Relaxed structures: P-3m1 CaMg2Bi2(0001) on P4mm BaTiO3(100)

5 cells of CaMg2Bi2(0001) on 6 of BaTiO3(100), with [1-100] along [001]; the film is strained by +0.8% and −1.5% in the plane and +0.3% along its normal. The learned potential PET-MAD placed the film on the substrate, for up to three pairs of terminations. DFT then relaxed up to 6 Å on each side of the interface, with the rest of the substrate held and the rest of the film rigid, and the same atoms of each slab alone.

The interface (30 Ba, 30 Bi, 15 Ca, 30 Mg, 90 O and 30 Ti atoms), relaxed in r2SCAN+rVV10:
225
Lattice="0 8.0758 0 -11.9285 -4.0379 0 0 0 53.76" pbc="T T F"
Ba -11.919 -4.018 6.633
O -9.947 -2.07 6.587
Ba -11.919 0.02 6.633
Ba -7.943 0.02 6.633
Ba -3.966 0.02 6.633
O -9.947 1.968 6.587
O -5.971 1.968 6.587
O -1.995 1.968 6.587
Ba -7.943 4.058 6.633
Ba -3.966 4.058 6.633
O -5.971 6.006 6.587
O -1.995 6.006 6.587
O -7.961 -2.058 8.498
Ti -9.925 -1.963 8.48
Ti -5.949 -1.963 8.48
O -9.943 -0.069 8.49
O -5.966 -0.069 8.49
O -1.99 -0.069 8.49
O -7.961 1.98 8.498
O -3.985 1.98 8.498
O -0.009 1.98 8.498
Ti -9.925 2.074 8.48
Ti -5.949 2.074 8.48
Ti -1.972 2.074 8.48
O -9.943 3.969 8.49
O -5.966 3.969 8.49
O -1.99 3.969 8.49
O -3.985 6.018 8.498
O -0.009 6.018 8.498
Ti -1.972 6.112 8.48
Ba -11.925 -4.024 10.538
O -9.943 -2.065 10.527
Ba -11.925 0.014 10.538
Ba -7.949 0.014 10.538
Ba -3.973 0.014 10.538
O -9.943 1.973 10.527
O -5.966 1.972 10.527
O -1.99 1.972 10.527
Ba -7.949 4.052 10.538
Ba -3.973 4.052 10.538
O -5.966 6.01 10.527
O -1.99 6.01 10.527
O -7.952 -2.063 12.498
Ti -9.94 -1.951 12.498
Ti -5.964 -1.951 12.498
O -9.94 -0.085 12.498
O -5.964 -0.085 12.498
O -1.988 -0.085 12.498
O -7.952 1.974 12.498
O -3.976 1.974 12.498
O 0 1.974 12.498
Ti -9.94 2.087 12.498
Ti -5.964 2.087 12.498
Ti -1.988 2.087 12.498
O -9.94 3.953 12.498
O -5.964 3.953 12.498
O -1.988 3.953 12.498
O -3.976 6.012 12.498
O 0 6.012 12.498
Ti -1.988 6.125 12.498
O -9.94 -2.063 14.486
Ba -7.952 0.013 14.486
Ba -3.976 0.013 14.486
Ba 0 0.013 14.486
O -9.94 1.974 14.486
O -5.964 1.974 14.486
O -1.988 1.974 14.486
Ba -7.952 4.051 14.486
Ba -3.976 4.051 14.486
Ba 0 4.051 14.486
O -5.964 6.012 14.486
O -1.988 6.012 14.486
O -7.952 -2.063 16.474
Ti -9.94 -1.951 16.474
Ti -5.964 -1.951 16.474
O -9.94 -0.085 16.474
O -5.964 -0.085 16.474
O -1.988 -0.085 16.474
O -7.952 1.974 16.474
O -3.976 1.974 16.474
O 0 1.974 16.474
Ti -9.94 2.087 16.474
Ti -5.964 2.087 16.474
Ti -1.988 2.087 16.474
O -9.94 3.953 16.474
O -5.964 3.953 16.474
O -1.988 3.953 16.474
O -3.976 6.012 16.474
O 0 6.012 16.474
Ti -1.988 6.125 16.474
O -9.94 -2.063 18.462
Ba -7.952 0.013 18.462
Ba -3.976 0.013 18.462
Ba 0 0.013 18.462
O -9.94 1.974 18.462
O -5.964 1.974 18.462
O -1.988 1.974 18.462
Ba -7.952 4.051 18.462
Ba -3.976 4.051 18.462
Ba 0 4.051 18.462
O -5.964 6.012 18.462
O -1.988 6.012 18.462
Ti -9.984 -1.969 20.417
Ti -5.97 -1.966 20.416
O -7.938 1.976 20.438
Ti -9.962 2.102 20.406
Ti -5.999 2.1 20.417
Ti -2.04 2.084 20.437
Ti -1.996 6.123 20.429
O -11.901 -2.088 20.461
O -7.929 -2.079 20.47
O -9.941 -0.106 20.45
O -5.954 -0.104 20.454
O -1.991 -0.091 20.466
O -11.917 1.979 20.451
O -3.957 1.975 20.453
O -1.98 3.949 20.455
O -9.934 3.958 20.462
O -5.96 3.961 20.46
O -3.966 5.995 20.46
Ba -7.966 -0.072 22.366
Ba -4.003 -0.063 22.444
O -9.91 1.99 22.396
O -5.939 2.003 22.401
Ba -0.018 3.977 22.404
O -9.944 -2.051 22.532
Ba -0.047 0.003 22.509
O -1.972 2.01 22.452
Ba -4 4.043 22.48
Ba -7.981 4.096 22.479
O -5.91 6.027 22.536
O -1.963 6.032 22.463
O -7.936 2.099 24.185
O -11.796 1.918 24.287
Ti -9.964 1.891 24.253
Ti -6.139 1.91 24.276
O -4.041 1.971 24.321
Ti -2.23 1.916 24.392
Ti -1.947 5.899 24.394
Ti -10.08 -2.105 24.492
O -9.691 0.078 24.524
O -6.157 0.089 24.52
O -2.028 0.103 24.512
O -1.915 4.071 24.505
Ti -6.029 5.95 24.498
O -7.875 -1.968 24.566
O -11.905 -1.804 24.57
O -10.033 4.076 24.613
O -5.85 4.078 24.601
O -3.793 6.229 24.598
Mg -7.964 -0.265 25.781
Mg -3.404 -0.374 26.069
Mg -0.486 3.626 26.05
Mg -5.302 3.757 26.543
Mg -10.293 3.771 26.614
Bi -0.859 6.321 27.312
Bi -7.806 2.252 27.366
Bi -2.902 2.273 27.396
Bi -5.638 -1.66 27.462
Bi -10.1 -1.649 27.497
Ca -0.675 0.948 29.228
Ca -10.259 0.991 29.198
Ca -5.428 0.975 29.217
Ca -3.08 5.003 29.216
Ca -7.837 4.964 29.265
Bi -7.84 -0.374 31.101
Bi -3.07 -0.38 31.099
Bi -10.23 3.653 31.092
Bi -5.444 3.654 31.096
Bi -0.679 3.659 31.097
Mg -10.222 -1.706 32.095
Mg -5.451 -1.706 32.095
Mg -7.837 2.332 32.095
Mg -3.065 2.332 32.095
Mg -0.68 6.37 32.095
Mg -7.837 -0.392 34.061
Mg -3.065 -0.392 34.061
Mg -10.222 3.646 34.061
Mg -5.451 3.646 34.061
Mg -0.679 3.646 34.061
Bi -10.222 -1.72 35.06
Bi -5.451 -1.72 35.06
Bi -7.837 2.318 35.06
Bi -3.065 2.318 35.06
Bi -0.679 6.356 35.06
Ca -10.222 0.97 36.914
Ca -5.451 0.97 36.914
Ca -0.679 0.97 36.914
Ca -7.837 5.008 36.914
Ca -3.065 5.008 36.914
Bi -7.837 -0.378 38.768
Bi -3.065 -0.378 38.768
Bi -10.222 3.66 38.768
Bi -5.451 3.66 38.768
Bi -0.68 3.66 38.768
Mg -10.222 -1.706 39.767
Mg -5.451 -1.706 39.767
Mg -7.837 2.332 39.767
Mg -3.065 2.332 39.767
Mg -0.68 6.37 39.767
Mg -7.837 -0.392 41.733
Mg -3.065 -0.392 41.733
Mg -10.222 3.646 41.733
Mg -5.451 3.646 41.733
Mg -0.679 3.646 41.733
Bi -10.222 -1.72 42.732
Bi -5.451 -1.72 42.732
Bi -7.837 2.318 42.732
Bi -3.065 2.318 42.732
Bi -0.679 6.356 42.732
Ca -10.217 0.978 44.596
Ca -5.446 0.978 44.596
Ca -0.674 0.978 44.596
Ca -7.831 5.016 44.596
Ca -3.06 5.016 44.596
Bi -7.836 -0.372 46.571
Bi -3.065 -0.372 46.571
Bi -10.222 3.666 46.571
Bi -5.45 3.665 46.571
Bi -0.679 3.666 46.571
Mg -10.223 -1.695 47.205
Mg -5.452 -1.695 47.205
Mg -7.838 2.343 47.205
Mg -3.066 2.343 47.205
Mg -0.681 6.381 47.205

The strained slab of P-3m1 CaMg2Bi2(0001) alone (30 Bi, 15 Ca and 30 Mg atoms), relaxed in r2SCAN+rVV10:
75
Lattice="0 8.0758 0 -11.9285 -4.0379 0 0 0 33.6" pbc="T T F"
Mg -7.863 -0.348 6.512
Mg -3.09 -0.35 6.511
Mg -10.245 3.688 6.51
Mg -5.476 3.689 6.51
Mg -0.704 3.688 6.512
Bi -10.245 -1.675 7.138
Bi -5.475 -1.673 7.135
Bi -7.86 2.364 7.139
Bi -3.09 2.365 7.135
Bi -0.702 6.402 7.135
Ca -10.242 1.003 9.116
Ca -5.47 1.002 9.113
Ca -0.698 1.002 9.113
Ca -7.856 5.04 9.114
Ca -3.086 5.04 9.115
Bi -7.856 -0.334 10.98
Bi -3.085 -0.334 10.98
Bi -10.243 3.704 10.98
Bi -5.47 3.704 10.98
Bi -0.7 3.703 10.98
Mg -10.241 -1.659 11.981
Mg -5.469 -1.658 11.981
Mg -7.855 2.379 11.981
Mg -3.084 2.379 11.981
Mg -0.698 6.417 11.981
Mg -7.855 -0.344 13.947
Mg -3.083 -0.344 13.947
Mg -10.241 3.694 13.947
Mg -5.469 3.694 13.947
Mg -0.698 3.694 13.947
Bi -10.241 -1.672 14.945
Bi -5.469 -1.672 14.945
Bi -7.855 2.366 14.945
Bi -3.083 2.366 14.945
Bi -0.698 6.404 14.945
Ca -10.241 1.018 16.799
Ca -5.469 1.018 16.799
Ca -0.698 1.018 16.799
Ca -7.855 5.056 16.799
Ca -3.083 5.056 16.799
Bi -7.855 -0.33 18.654
Bi -3.084 -0.33 18.654
Bi -10.241 3.708 18.654
Bi -5.469 3.708 18.654
Bi -0.698 3.708 18.654
Mg -10.241 -1.659 19.653
Mg -5.469 -1.658 19.653
Mg -7.855 2.379 19.653
Mg -3.084 2.379 19.653
Mg -0.698 6.417 19.653
Mg -7.855 -0.344 21.618
Mg -3.083 -0.344 21.618
Mg -10.241 3.694 21.618
Mg -5.469 3.694 21.618
Mg -0.698 3.694 21.618
Bi -10.241 -1.672 22.617
Bi -5.469 -1.672 22.617
Bi -7.855 2.366 22.617
Bi -3.083 2.366 22.617
Bi -0.698 6.404 22.617
Ca -10.235 1.026 24.482
Ca -5.464 1.026 24.482
Ca -0.693 1.026 24.482
Ca -7.85 5.064 24.482
Ca -3.078 5.064 24.482
Bi -7.854 -0.325 26.457
Bi -3.083 -0.325 26.457
Bi -10.24 3.713 26.457
Bi -5.469 3.713 26.457
Bi -0.697 3.713 26.457
Mg -10.242 -1.647 27.09
Mg -5.47 -1.647 27.09
Mg -7.856 2.391 27.09
Mg -3.085 2.391 27.09
Mg -0.699 6.429 27.09

The interface (30 Ba, 30 Bi, 15 Ca, 30 Mg, 90 O and 30 Ti atoms), relaxed in r2SCAN+rVV10:
225
Lattice="0 8.0758 0 -11.9285 -4.0379 0 0 0 56" pbc="T T F"
O -11.832 -2.109 7.445
O -7.856 -2.109 7.445
O -11.832 1.929 7.445
O -7.856 1.929 7.445
O -3.88 1.929 7.445
O -3.88 5.967 7.445
O -9.893 -0.151 7.467
O -5.917 -0.151 7.467
O -1.941 -0.151 7.467
O -9.893 3.887 7.467
O -5.917 3.887 7.467
O -1.941 3.887 7.467
Ti -10.016 -1.942 7.578
Ti -6.04 -1.942 7.578
Ti -10.016 2.096 7.578
Ti -6.04 2.096 7.578
Ti -2.064 2.096 7.578
Ti -2.064 6.134 7.578
Ba -7.971 0.009 9.378
Ba -3.995 0.009 9.378
Ba -0.019 0.009 9.378
Ba -7.971 4.047 9.378
Ba -3.995 4.047 9.378
Ba -0.019 4.047 9.378
O -9.918 -2.072 9.458
O -9.918 1.966 9.458
O -5.942 1.966 9.458
O -1.965 1.966 9.458
O -5.942 6.004 9.458
O -1.965 6.004 9.458
O -11.88 -2.076 11.445
O -7.904 -2.076 11.445
O -9.921 -0.103 11.448
O -5.945 -0.103 11.448
O -1.969 -0.103 11.448
O -11.88 1.962 11.445
O -7.904 1.962 11.445
O -3.928 1.962 11.445
O -9.921 3.935 11.448
O -5.945 3.935 11.448
O -1.969 3.935 11.448
O -3.928 6 11.445
Ti -10.009 -1.937 11.463
Ti -6.033 -1.937 11.463
Ti -10.009 2.101 11.463
Ti -6.033 2.101 11.463
Ti -2.057 2.101 11.463
Ti -2.057 6.139 11.463
O -9.94 -2.063 13.431
Ba -7.952 0.013 13.431
Ba -3.976 0.013 13.431
Ba 0 0.013 13.431
O -9.94 1.974 13.431
O -5.964 1.974 13.431
O -1.988 1.974 13.431
Ba -7.952 4.051 13.431
Ba -3.976 4.051 13.431
Ba 0 4.051 13.431
O -5.964 6.012 13.431
O -1.988 6.012 13.431
O -7.952 -2.063 15.419
Ti -9.94 -1.951 15.419
Ti -5.964 -1.951 15.419
O -9.94 -0.085 15.419
O -5.964 -0.085 15.419
O -1.988 -0.085 15.419
O -7.952 1.974 15.419
O -3.976 1.974 15.419
O 0 1.974 15.419
Ti -9.94 2.087 15.419
Ti -5.964 2.087 15.419
Ti -1.988 2.087 15.419
O -9.94 3.953 15.419
O -5.964 3.953 15.419
O -1.988 3.953 15.419
O -3.976 6.012 15.419
O 0 6.012 15.419
Ti -1.988 6.125 15.419
O -9.94 -2.063 17.407
Ba -7.952 0.013 17.407
Ba -3.976 0.013 17.407
Ba 0 0.013 17.407
O -9.94 1.974 17.407
O -5.964 1.974 17.407
O -1.988 1.974 17.407
Ba -7.952 4.051 17.407
Ba -3.976 4.051 17.407
Ba 0 4.051 17.407
O -5.964 6.012 17.407
O -1.988 6.012 17.407
O -7.952 -2.063 19.395
Ti -9.94 -1.951 19.395
Ti -5.964 -1.951 19.395
O -9.94 -0.085 19.395
O -5.964 -0.085 19.395
O -1.988 -0.085 19.395
O -7.952 1.974 19.395
O -3.976 1.974 19.395
O 0 1.974 19.395
Ti -9.94 2.087 19.395
Ti -5.964 2.087 19.395
Ti -1.988 2.087 19.395
O -9.94 3.953 19.395
O -5.964 3.953 19.395
O -1.988 3.953 19.395
O -3.976 6.012 19.395
O 0 6.012 19.395
Ti -1.988 6.125 19.395
O -9.952 1.971 21.324
O -5.947 1.971 21.325
O -9.935 -2.065 21.408
Ba -11.926 0.019 21.371
Ba -7.955 0.025 21.358
Ba -3.984 0.016 21.371
Ba 0.001 0.012 21.372
O -1.968 1.976 21.404
Ba -7.955 4.047 21.36
Ba -3.982 4.052 21.373
O -5.966 6.011 21.408
O -2.003 6.014 21.404
O -9.918 -0.106 23.35
O -5.983 -0.106 23.349
O -7.949 2.016 23.288
O -3.948 2.001 23.34
O -0.013 6.039 23.341
O -11.918 -2.06 23.441
Ti -9.944 -1.967 23.387
Ti -5.995 -1.968 23.389
O -1.99 -0.082 23.42
Ti -9.925 2.111 23.388
Ti -6.009 2.11 23.386
Ti -2.031 2.091 23.401
O -9.933 4.009 23.393
O -5.966 4.009 23.391
O -1.98 3.953 23.42
O -3.96 6.016 23.443
Ti -1.972 6.13 23.404
O -7.942 -2.078 23.464
Ba -11.865 0.018 25.232
Ba -4.047 0.017 25.232
O -9.907 1.943 25.18
O -5.986 1.942 25.178
Ba -11.886 -4.021 25.29
Ba -7.956 0.057 25.29
Ba -4.027 4.053 25.29
O -2.105 1.954 25.437
Ba -7.959 4.033 25.41
O -1.864 5.995 25.438
O -9.96 -2.013 25.482
O -5.938 6.062 25.48
Mg -2.409 1.923 27.429
Mg -1.566 5.962 27.431
Mg -10.118 -1.952 27.526
Mg -5.788 -1.953 27.526
Mg -7.954 2.215 28.63
Bi -10.495 3.459 28.583
Bi -5.412 3.459 28.584
Bi -3.379 -0.487 28.706
Bi -0.599 3.551 28.705
Bi -7.953 -0.577 28.801
Ca -10.395 0.834 30.643
Ca -5.511 0.834 30.643
Ca -0.785 0.789 30.557
Ca -3.192 4.827 30.557
Ca -7.952 4.933 30.638
Bi -7.953 2.178 32.408
Bi -10.35 -1.868 32.463
Bi -5.556 -1.868 32.463
Bi -3.167 2.172 32.453
Bi -0.81 6.21 32.454
Mg -7.953 -0.543 33.454
Mg -3.181 -0.543 33.454
Mg -10.338 3.495 33.454
Mg -5.567 3.495 33.454
Mg -0.796 3.495 33.454
Mg -10.338 -1.857 35.42
Mg -5.567 -1.857 35.42
Mg -7.953 2.181 35.42
Mg -3.181 2.181 35.42
Mg -0.795 6.219 35.42
Bi -7.953 -0.529 36.419
Bi -3.181 -0.529 36.419
Bi -10.338 3.509 36.419
Bi -5.567 3.509 36.419
Bi -0.795 3.509 36.419
Ca -10.338 0.819 38.273
Ca -5.567 0.819 38.273
Ca -0.796 0.819 38.273
Ca -7.953 4.857 38.273
Ca -3.181 4.857 38.273
Bi -10.338 -1.871 40.127
Bi -5.567 -1.871 40.127
Bi -7.953 2.167 40.127
Bi -3.181 2.167 40.127
Bi -0.796 6.205 40.127
Mg -7.953 -0.543 41.126
Mg -3.181 -0.543 41.126
Mg -10.338 3.495 41.126
Mg -5.567 3.495 41.126
Mg -0.796 3.495 41.126
Mg -10.338 -1.857 43.092
Mg -5.567 -1.857 43.092
Mg -7.953 2.181 43.092
Mg -3.181 2.181 43.092
Mg -0.795 6.219 43.092
Bi -7.953 -0.529 44.091
Bi -3.181 -0.529 44.091
Bi -10.338 3.509 44.091
Bi -5.567 3.509 44.091
Bi -0.795 3.509 44.091
Ca -10.333 0.811 45.955
Ca -5.562 0.811 45.955
Ca -0.79 0.81 45.955
Ca -7.947 4.848 45.955
Ca -3.176 4.848 45.955
Bi -10.338 -1.877 47.93
Bi -5.566 -1.876 47.93
Bi -7.952 2.161 47.93
Bi -3.181 2.161 47.93
Bi -0.795 6.199 47.93
Mg -7.954 -0.554 48.563
Mg -3.182 -0.554 48.563
Mg -10.339 3.484 48.563
Mg -5.568 3.484 48.563
Mg -0.797 3.484 48.563
